Relaxed structures: Fd-3m PrPt2(110) on Fm-3m Li3Sb(110)

3 cells of PrPt2(110) on 4 of Li3Sb(110), with [1-1-2] along [1-10]; the film is strained by −3.0% and −3.0% in the plane and +3.7% along its normal. The learned potential PET-MAD placed the film on the substrate, for up to three pairs of terminations. DFT then relaxed up to 6 Å on each side of the interface, with the rest of the substrate held and the rest of the film rigid, and the same atoms of each slab alone.

The interface (120 Li, 30 Pr, 60 Pt and 40 Sb atoms), relaxed in r2SCAN+rVV10:
250
Lattice="9.2287 0 0 0 13.0514 0 0 0 50.4" pbc="T T F"
Sb 2.312 0.004 7.343
Sb 6.927 0.004 7.343
Li 0.006 1.407 7.283
Li 4.62 1.407 7.283
Li 0.007 5.12 7.29
Li 4.621 5.12 7.29
Sb 2.312 6.53 7.343
Sb 6.927 6.53 7.343
Li 0.006 7.933 7.283
Li 4.62 7.933 7.283
Li 0.007 11.645 7.29
Li 4.621 11.645 7.29
Li 2.314 3.261 7.613
Li 6.929 3.261 7.613
Li 2.314 9.786 7.613
Li 6.929 9.786 7.613
Sb 0.001 3.265 9.517
Sb 4.616 3.265 9.517
Sb 0.001 9.79 9.517
Sb 4.616 9.79 9.517
Li 4.611 0 9.625
Li 9.226 0 9.625
Li 2.308 1.572 9.644
Li 6.923 1.572 9.644
Li 2.308 4.956 9.642
Li 6.922 4.956 9.642
Li 4.611 6.526 9.625
Li 9.226 6.526 9.625
Li 2.308 8.098 9.644
Li 6.923 8.098 9.644
Li 2.308 11.481 9.642
Li 6.922 11.481 9.642
Sb 2.307 0 11.909
Sb 6.921 0 11.909
Li 0 1.631 11.909
Li 4.614 1.631 11.909
Li 2.307 3.263 11.909
Li 6.921 3.263 11.909
Li 0 4.894 11.909
Li 4.614 4.894 11.909
Sb 2.307 6.526 11.909
Sb 6.921 6.526 11.909
Li 0 8.157 11.909
Li 4.614 8.157 11.909
Li 2.307 9.789 11.909
Li 6.921 9.789 11.909
Li 0 11.42 11.909
Li 4.614 11.42 11.909
Li 0 0 14.216
Li 4.614 0 14.216
Li 2.307 1.631 14.216
Li 6.921 1.631 14.216
Sb 0 3.263 14.216
Sb 4.614 3.263 14.216
Li 2.307 4.894 14.216
Li 6.921 4.894 14.216
Li 0 6.526 14.216
Li 4.614 6.526 14.216
Li 2.307 8.157 14.216
Li 6.921 8.157 14.216
Sb 0 9.789 14.216
Sb 4.614 9.789 14.216
Li 2.307 11.42 14.216
Li 6.921 11.42 14.216
Sb 2.307 0 16.523
Sb 6.921 0 16.523
Li 0 1.631 16.523
Li 4.614 1.631 16.523
Li 2.307 3.263 16.523
Li 6.921 3.263 16.523
Li 0 4.894 16.523
Li 4.614 4.894 16.523
Sb 2.307 6.526 16.523
Sb 6.921 6.526 16.523
Li 0 8.157 16.523
Li 4.614 8.157 16.523
Li 2.307 9.789 16.523
Li 6.921 9.789 16.523
Li 0 11.42 16.523
Li 4.614 11.42 16.523
Li 0 0 18.83
Li 4.614 0 18.83
Li 2.307 1.631 18.83
Li 6.921 1.631 18.83
Sb 0 3.263 18.83
Sb 4.614 3.263 18.83
Li 2.307 4.894 18.83
Li 6.921 4.894 18.83
Li 0 6.526 18.83
Li 4.614 6.526 18.83
Li 2.307 8.157 18.83
Li 6.921 8.157 18.83
Sb 0 9.789 18.83
Sb 4.614 9.789 18.83
Li 2.307 11.42 18.83
Li 6.921 11.42 18.83
Sb 2.307 0 21.138
Sb 6.921 0 21.138
Li 0 1.631 21.138
Li 4.614 1.631 21.138
Li 2.307 3.263 21.138
Li 6.921 3.263 21.138
Li 0 4.894 21.138
Li 4.614 4.894 21.138
Sb 2.307 6.526 21.138
Sb 6.921 6.526 21.138
Li 0 8.157 21.138
Li 4.614 8.157 21.138
Li 2.307 9.789 21.138
Li 6.921 9.789 21.138
Li 0 11.42 21.138
Li 4.614 11.42 21.138
Li 0 0 23.445
Li 4.614 0 23.445
Li 2.307 1.631 23.445
Li 6.921 1.631 23.445
Sb 0 3.263 23.445
Sb 4.614 3.263 23.445
Li 2.307 4.894 23.445
Li 6.921 4.894 23.445
Li 0 6.526 23.445
Li 4.614 6.526 23.445
Li 2.307 8.157 23.445
Li 6.921 8.157 23.445
Sb 0 9.789 23.445
Sb 4.614 9.789 23.445
Li 2.307 11.42 23.445
Li 6.921 11.42 23.445
Sb 2.323 0.03 25.661
Li 9.223 1.515 25.724
Li 4.626 1.566 25.665
Li 6.891 3.213 25.721
Li 2.255 3.253 25.749
Li 9.191 4.902 25.743
Li 0.019 8.148 25.743
Li 2.314 9.831 25.723
Li 4.587 11.483 25.664
Li 9.215 11.532 25.723
Sb 6.89 13.022 25.66
Li 4.614 4.956 25.805
Li 4.595 8.091 25.809
Li 6.947 9.782 25.757
Sb 2.274 6.496 25.879
Sb 6.936 6.556 25.883
Sb 4.654 3.137 27.921
Sb 9.204 3.112 27.936
Sb 0.001 9.937 27.939
Sb 4.548 9.913 27.921
Li 6.878 1.472 27.961
Li 2.328 11.574 27.954
Li 2.292 1.571 28.1
Li 6.971 4.714 28.066
Li 2.234 8.329 28.073
Li 6.912 11.481 28.087
Li 2.375 4.708 28.227
Li 9.216 6.524 28.166
Li 4.6 13.045 28.212
Li 6.818 8.343 28.263
Li 4.602 6.51 28.625
Li 9.221 13.037 28.826
Pt 6.828 0.035 30.134
Pt 0.65 4.413 30.133
Pt 5.344 4.395 30.109
Pt 3.885 8.632 30.104
Pt 8.583 8.615 30.133
Pt 2.395 12.998 30.133
Pr 4.458 1.716 31.02
Pr 7.742 2.605 31.017
Pr 1.487 10.425 31.013
Pr 4.77 11.315 31.023
Pr 7.612 5.989 31.309
Pr 1.619 7.039 31.308
Pt 1.51 2.172 31.539
Pt 7.72 10.856 31.537
Pt 9.227 13.041 31.541
Pt 3.016 4.391 31.559
Pt 4.615 6.514 31.585
Pt 6.212 8.638 31.553
Pt 5.43 4.279 32.824
Pt 0.684 4.378 32.845
Pt 8.542 8.648 32.845
Pt 3.799 8.752 32.819
Pt 2.318 13.031 32.897
Pt 6.91 13.045 32.897
Pr 9.181 1.671 34.211
Pr 3.134 2.669 34.181
Pr 6.095 10.354 34.178
Pr 0.048 11.35 34.211
Pt 6.152 2.155 34.268
Pt 7.674 4.346 34.286
Pr 3.046 5.98 34.259
Pt 9.226 6.512 34.283
Pr 6.182 7.044 34.26
Pt 1.555 8.674 34.284
Pt 3.072 10.869 34.27
Pt 4.614 13.036 34.272
Pt 0.767 4.341 35.668
Pt 5.385 4.333 35.672
Pt 3.844 8.691 35.668
Pt 8.462 8.684 35.672
Pt 2.309 13.034 35.672
Pt 6.92 13.042 35.668
Pr 4.591 1.637 37.094
Pt 1.543 2.163 37.088
Pr 7.721 2.689 37.093
Pt 3.075 4.339 37.092
Pr 7.668 5.987 37.094
Pt 4.619 6.514 37.088
Pr 1.568 7.039 37.093
Pt 6.151 8.689 37.092
Pr 1.515 10.337 37.094
Pt 7.695 10.864 37.088
Pr 4.644 11.389 37.093
Pt 9.228 13.04 37.092
Pt 0.762 4.34 38.527
Pt 5.391 4.334 38.525
Pt 3.838 8.69 38.527
Pt 8.467 8.684 38.525
Pt 2.315 13.035 38.525
Pt 6.915 13.04 38.527
Pr 9.132 1.687 39.924
Pr 3.173 2.64 39.926
Pr 2.979 6.038 39.924
Pr 6.249 6.99 39.926
Pr 6.055 10.388 39.924
Pr 0.097 11.341 39.926
Pt 6.149 2.162 40.01
Pt 7.692 4.334 40.014
Pt 9.225 6.513 40.01
Pt 1.54 8.684 40.014
Pt 3.073 10.863 40.01
Pt 4.616 13.035 40.014
Pt 6.632 0.199 41.802
Pt 5.649 4.151 41.769
Pt 0.479 4.55 41.802
Pt 8.725 8.502 41.769
Pt 3.556 8.9 41.802
Pt 2.573 12.852 41.769
Pt 1.524 2.17 42.444
Pt 3.07 4.339 42.45
Pt 4.601 6.52 42.444
Pt 6.146 8.69 42.45
Pt 7.677 10.87 42.444
Pt 9.222 13.04 42.45
Pr 4.397 1.775 43.096
Pr 7.868 2.586 43.074
Pr 7.473 6.125 43.096
Pr 1.715 6.936 43.074
Pr 1.32 10.476 43.096
Pr 4.791 11.287 43.074

The strained slab of Fd-3m PrPt2(110) alone (30 Pr and 60 Pt atoms), relaxed in r2SCAN+rVV10:
90
Lattice="9.2287 0 0 0 13.0514 0 0 0 26.88" pbc="T T F"
Pr 8.043 2.445 6.712
Pr 1.89 6.796 6.712
Pr 4.967 11.146 6.712
Pt 0.779 4.325 7.293
Pt 3.855 8.676 7.293
Pt 6.932 13.026 7.293
Pt 5.766 4.069 7.434
Pt 8.842 8.42 7.434
Pt 2.69 12.77 7.434
Pr 4.762 1.516 8.474
Pr 7.838 5.866 8.474
Pr 1.685 10.217 8.474
Pt 1.601 2.112 8.576
Pt 3.143 4.29 8.577
Pt 4.677 6.463 8.576
Pt 6.219 8.641 8.577
Pt 7.753 10.813 8.576
Pt 0.067 12.991 8.577
Pt 0.81 4.309 9.988
Pt 3.886 8.66 9.988
Pt 6.963 13.01 9.988
Pt 2.285 0.006 10.066
Pt 5.361 4.357 10.066
Pt 8.438 8.707 10.066
Pr 9.075 1.726 11.071
Pr 2.922 6.076 11.071
Pr 5.998 10.426 11.071
Pt 4.601 0.012 11.416
Pt 6.126 2.165 11.412
Pr 3.077 2.707 11.364
Pt 7.677 4.362 11.416
Pt 9.203 6.515 11.412
Pr 6.153 7.058 11.364
Pt 1.525 8.713 11.416
Pt 3.05 10.866 11.412
Pr 0 11.408 11.364
Pt 0.768 4.337 12.777
Pt 5.386 4.329 12.781
Pt 3.844 8.688 12.777
Pt 8.462 8.68 12.781
Pt 2.31 13.03 12.781
Pt 6.92 13.038 12.777
Pr 4.592 1.633 14.204
Pt 1.544 2.159 14.197
Pr 7.721 2.685 14.202
Pt 3.076 4.335 14.202
Pr 7.668 5.983 14.204
Pt 4.62 6.51 14.197
Pr 1.569 7.035 14.202
Pt 6.152 8.685 14.202
Pr 1.516 10.334 14.204
Pt 7.696 10.86 14.197
Pr 4.645 11.386 14.202
Pt 0 13.036 14.202
Pt 0.763 4.336 15.637
Pt 5.392 4.33 15.634
Pt 3.839 8.686 15.637
Pt 8.468 8.681 15.634
Pt 2.315 13.031 15.634
Pt 6.915 13.037 15.637
Pr 9.132 1.684 17.034
Pr 3.174 2.636 17.035
Pr 2.98 6.034 17.034
Pr 6.25 6.987 17.035
Pr 6.056 10.384 17.034
Pr 0.098 11.337 17.035
Pt 6.15 2.158 17.12
Pt 7.693 4.33 17.124
Pt 9.226 6.509 17.12
Pt 1.54 8.68 17.124
Pt 3.073 10.859 17.12
Pt 4.617 13.031 17.124
Pt 6.633 0.196 18.912
Pt 5.65 4.147 18.879
Pt 0.48 4.546 18.912
Pt 8.726 8.498 18.879
Pt 3.556 8.896 18.912
Pt 2.574 12.848 18.879
Pt 1.525 2.166 19.553
Pt 3.07 4.335 19.559
Pt 4.601 6.516 19.553
Pt 6.146 8.686 19.559
Pt 7.678 10.867 19.553
Pt 9.223 13.036 19.559
Pr 4.397 1.771 20.205
Pr 7.868 2.582 20.184
Pr 7.473 6.121 20.205
Pr 1.716 6.933 20.184
Pr 1.321 10.472 20.205
Pr 4.792 11.283 20.184

The interface (120 Li, 30 Pr, 60 Pt and 40 Sb atoms), relaxed in r2SCAN+rVV10:
250
Lattice="9.2287 0 0 0 13.0514 0 0 0 50.4" pbc="T T F"
Sb 2.312 0.004 7.129
Sb 6.927 0.004 7.129
Li 0.006 1.407 7.069
Li 4.62 1.407 7.069
Li 0.007 5.12 7.076
Li 4.621 5.12 7.076
Sb 2.312 6.53 7.129
Sb 6.927 6.53 7.129
Li 0.006 7.933 7.069
Li 4.62 7.933 7.069
Li 0.007 11.645 7.076
Li 4.621 11.645 7.076
Li 2.314 3.261 7.399
Li 6.929 3.261 7.399
Li 2.314 9.786 7.399
Li 6.929 9.786 7.399
Sb 0.001 3.265 9.303
Sb 4.616 3.265 9.303
Sb 0.001 9.79 9.303
Sb 4.616 9.79 9.303
Li 4.611 0 9.411
Li 9.226 0 9.411
Li 2.308 1.572 9.43
Li 6.923 1.572 9.43
Li 2.308 4.956 9.428
Li 6.922 4.956 9.428
Li 4.611 6.526 9.411
Li 9.226 6.526 9.411
Li 2.308 8.098 9.43
Li 6.923 8.098 9.43
Li 2.308 11.481 9.428
Li 6.922 11.481 9.428
Sb 2.307 0 11.695
Sb 6.921 0 11.695
Li 0 1.631 11.695
Li 4.614 1.631 11.695
Li 2.307 3.263 11.695
Li 6.921 3.263 11.695
Li 0 4.894 11.695
Li 4.614 4.894 11.695
Sb 2.307 6.526 11.695
Sb 6.921 6.526 11.695
Li 0 8.157 11.695
Li 4.614 8.157 11.695
Li 2.307 9.789 11.695
Li 6.921 9.789 11.695
Li 0 11.42 11.695
Li 4.614 11.42 11.695
Li 0 0 14.002
Li 4.614 0 14.002
Li 2.307 1.631 14.002
Li 6.921 1.631 14.002
Sb 0 3.263 14.002
Sb 4.614 3.263 14.002
Li 2.307 4.894 14.002
Li 6.921 4.894 14.002
Li 0 6.526 14.002
Li 4.614 6.526 14.002
Li 2.307 8.157 14.002
Li 6.921 8.157 14.002
Sb 0 9.789 14.002
Sb 4.614 9.789 14.002
Li 2.307 11.42 14.002
Li 6.921 11.42 14.002
Sb 2.307 0 16.309
Sb 6.921 0 16.309
Li 0 1.631 16.309
Li 4.614 1.631 16.309
Li 2.307 3.263 16.309
Li 6.921 3.263 16.309
Li 0 4.894 16.309
Li 4.614 4.894 16.309
Sb 2.307 6.526 16.309
Sb 6.921 6.526 16.309
Li 0 8.157 16.309
Li 4.614 8.157 16.309
Li 2.307 9.789 16.309
Li 6.921 9.789 16.309
Li 0 11.42 16.309
Li 4.614 11.42 16.309
Li 0 0 18.616
Li 4.614 0 18.616
Li 2.307 1.631 18.616
Li 6.921 1.631 18.616
Sb 0 3.263 18.616
Sb 4.614 3.263 18.616
Li 2.307 4.894 18.616
Li 6.921 4.894 18.616
Li 0 6.526 18.616
Li 4.614 6.526 18.616
Li 2.307 8.157 18.616
Li 6.921 8.157 18.616
Sb 0 9.789 18.616
Sb 4.614 9.789 18.616
Li 2.307 11.42 18.616
Li 6.921 11.42 18.616
Sb 2.307 0 20.924
Sb 6.921 0 20.924
Li 0 1.631 20.924
Li 4.614 1.631 20.924
Li 2.307 3.263 20.924
Li 6.921 3.263 20.924
Li 0 4.894 20.924
Li 4.614 4.894 20.924
Sb 2.307 6.526 20.924
Sb 6.921 6.526 20.924
Li 0 8.157 20.924
Li 4.614 8.157 20.924
Li 2.307 9.789 20.924
Li 6.921 9.789 20.924
Li 0 11.42 20.924
Li 4.614 11.42 20.924
Li 0 0 23.231
Li 4.614 0 23.231
Li 2.307 1.631 23.231
Li 6.921 1.631 23.231
Sb 0 3.263 23.231
Sb 4.614 3.263 23.231
Li 2.307 4.894 23.231
Li 6.921 4.894 23.231
Li 0 6.526 23.231
Li 4.614 6.526 23.231
Li 2.307 8.157 23.231
Li 6.921 8.157 23.231
Sb 0 9.789 23.231
Sb 4.614 9.789 23.231
Li 2.307 11.42 23.231
Li 6.921 11.42 23.231
Li 0.011 1.566 25.437
Li 7.039 3.326 25.42
Li 4.562 8.16 25.414
Sb 6.879 0.077 25.482
Li 4.58 1.7 25.53
Li 4.619 4.835 25.498
Sb 2.334 6.484 25.452
Li 0.06 8.129 25.506
Li 4.719 11.348 25.547
Li 9.085 11.427 25.524
Li 2.218 3.264 25.593
Li 9.216 4.977 25.627
Sb 6.907 6.471 25.603
Li 2.242 10.037 25.608
Sb 2.334 13.004 25.636
Li 6.977 9.21 26.265
Li 4.578 6.51 27.507
Li 2.13 8.061 27.59
Li 6.7 1.771 27.666
Sb 9.194 3.07 27.744
Li 8.812 0.135 27.784
Li 4.459 0.199 27.819
Li 1.938 5.056 27.777
Li 6.701 11.608 27.819
Li 2.25 1.506 27.915
Sb 4.711 9.495 27.903
Sb 0.044 9.969 27.926
Sb 4.396 3.432 28.004
Li 6.844 4.784 28.095
Li 8.502 7.119 28.166
Li 2.271 11.572 28.337
Li 7.222 9.172 29.395
Pt 8.973 4.998 29.595
Pt 6.108 0.379 29.675
Pt 2.691 9.273 29.652
Pr 2.149 3.266 30.487
Pt 3.392 0.585 30.58
Pr 7.987 2.363 30.745
Pt 5.019 2.737 30.688
Pr 4.956 7.592 30.808
Pr 4.834 11.063 30.783
Pt 6.429 4.97 30.899
Pr 1.706 6.694 30.882
Pt 7.938 7.166 30.871
Pt 0.295 9.31 30.854
Pr 8.216 11.964 30.86
Pt 1.873 11.54 31.028
Pt 1.086 0.833 32.075
Pt 7.06 9.391 32.083
Pt 4.064 4.941 32.154
Pt 8.717 5.004 32.322
Pt 5.546 0.723 32.376
Pt 2.533 9.334 32.386
Pt 7.985 0.622 33.601
Pr 3.284 2.319 33.618
Pt 3.387 7.13 33.645
Pt 6.407 11.529 33.616
Pt 0.242 2.824 33.698
Pr 6.427 3.32 33.674
Pt 1.796 4.995 33.66
Pr 6.408 6.625 33.672
Pr 0.27 7.745 33.708
Pt 4.882 9.339 33.674
Pr 0.224 10.98 33.713
Pr 3.342 12.053 33.684
Pt 1.045 0.627 35.046
Pt 5.695 0.608 35.119
Pt 4.119 4.968 35.069
Pt 8.751 4.984 35.111
Pt 2.612 9.3 35.124
Pt 7.202 9.348 35.051
Pt 3.354 0.636 36.493
Pr 7.946 2.284 36.495
Pt 4.898 2.81 36.489
Pr 1.847 3.336 36.494
Pt 6.43 4.986 36.493
Pr 1.794 6.634 36.495
Pt 7.974 7.161 36.489
Pr 4.923 7.686 36.494
Pt 0.278 9.337 36.493
Pr 4.87 10.985 36.495
Pt 1.821 11.511 36.489
Pr 7.999 12.037 36.494
Pt 5.676 0.628 37.874
Pt 8.752 4.978 37.874
Pt 2.6 9.328 37.874
Pt 1.06 0.62 37.953
Pt 4.136 4.97 37.953
Pt 7.213 9.32 37.953
Pt 0.254 2.81 39.348
Pr 6.416 3.364 39.313
Pt 3.33 7.161 39.348
Pr 0.264 7.715 39.313
Pt 6.406 11.511 39.348
Pr 3.34 12.065 39.313
Pt 7.962 0.648 39.363
Pt 1.81 4.998 39.363
Pt 4.886 9.348 39.363
Pr 3.175 2.39 39.482
Pr 6.251 6.74 39.482
Pr 0.099 11.091 39.482
Pt 5.613 0.664 40.632
Pt 8.689 5.014 40.632
Pt 2.537 9.365 40.632
Pt 0.775 0.836 41.177
Pt 3.852 5.187 41.177
Pt 6.928 9.537 41.177
Pt 3.312 0.643 42.029
Pt 4.869 2.852 42.018
Pt 6.389 4.993 42.029
Pt 7.946 7.202 42.018
Pt 0.236 9.344 42.029
Pt 1.793 11.553 42.018
Pr 7.866 2.339 42.407
Pr 1.714 6.69 42.407
Pr 4.79 11.04 42.407
Pr 2.17 3.107 42.941
Pr 5.246 7.457 42.941
Pr 8.323 11.808 42.941
Pt 5.977 0.416 43.277
Pt 9.053 4.766 43.277
Pt 2.9 9.117 43.277

The strained slab of Fd-3m PrPt2(110) alone (30 Pr and 60 Pt atoms), relaxed in r2SCAN+rVV10:
90
Lattice="9.2287 0 0 0 13.0514 0 0 0 26.88" pbc="T T F"
Pt 5.909 0.462 6.706
Pt 8.985 4.813 6.706
Pt 2.833 9.163 6.706
Pr 2.067 3.185 7.229
Pr 5.143 7.535 7.229
Pr 8.219 11.886 7.229
Pr 7.845 2.356 7.713
Pr 1.693 6.706 7.713
Pr 4.769 11.056 7.713
Pt 3.319 0.644 7.974
Pt 4.867 2.841 7.992
Pt 6.395 4.995 7.974
Pt 7.943 7.192 7.992
Pt 0.243 9.345 7.974
Pt 1.791 11.542 7.992
Pt 0.814 0.808 8.872
Pt 3.89 5.158 8.872
Pt 6.966 9.509 8.872
Pt 5.606 0.673 9.361
Pt 8.682 5.024 9.361
Pt 2.53 9.374 9.361
Pr 3.212 2.358 10.535
Pr 6.289 6.708 10.535
Pr 0.136 11.059 10.535
Pt 7.952 0.644 10.62
Pt 0.237 2.812 10.622
Pt 1.799 4.995 10.62
Pt 3.313 7.162 10.622
Pt 4.875 9.345 10.62
Pt 6.389 11.512 10.622
Pr 6.405 3.37 10.684
Pr 0.253 7.72 10.684
Pr 3.329 12.071 10.684
Pt 1.056 0.628 12.011
Pt 4.132 4.979 12.011
Pt 7.209 9.329 12.011
Pt 5.672 0.623 12.082
Pt 8.748 4.973 12.082
Pt 2.596 9.324 12.082
Pt 4.897 2.809 13.447
Pt 7.973 7.159 13.447
Pt 1.821 11.51 13.447
Pt 3.353 0.634 13.451
Pr 7.945 2.282 13.453
Pr 1.846 3.334 13.452
Pt 6.429 4.984 13.451
Pr 1.793 6.633 13.453
Pr 4.922 7.685 13.452
Pt 0.277 9.335 13.451
Pr 4.869 10.983 13.453
Pr 7.998 12.035 13.452
Pt 5.675 0.626 14.831
Pt 8.752 4.976 14.831
Pt 2.599 9.327 14.831
Pt 1.059 0.618 14.911
Pt 4.136 4.968 14.911
Pt 7.212 9.319 14.911
Pt 7.961 0.646 16.321
Pt 0.253 2.809 16.306
Pr 6.415 3.362 16.271
Pt 1.809 4.996 16.321
Pt 3.329 7.159 16.306
Pr 0.263 7.713 16.271
Pt 4.885 9.347 16.321
Pt 6.405 11.509 16.306
Pr 3.339 12.063 16.271
Pr 3.174 2.388 16.44
Pr 6.251 6.738 16.44
Pr 0.098 11.089 16.44
Pt 5.612 0.662 17.589
Pt 8.688 5.012 17.589
Pt 2.536 9.363 17.589
Pt 0.775 0.834 18.135
Pt 3.851 5.185 18.135
Pt 6.927 9.535 18.135
Pt 3.312 0.641 18.987
Pt 4.869 2.85 18.976
Pt 6.388 4.991 18.987
Pt 7.945 7.2 18.976
Pt 0.235 9.342 18.987
Pt 1.792 11.551 18.976
Pr 7.865 2.337 19.364
Pr 1.713 6.688 19.364
Pr 4.789 11.038 19.364
Pr 2.169 3.105 19.899
Pr 5.246 7.455 19.899
Pr 8.322 11.806 19.899
Pt 5.976 0.414 20.235
Pt 9.052 4.764 20.235
Pt 2.9 9.115 20.235
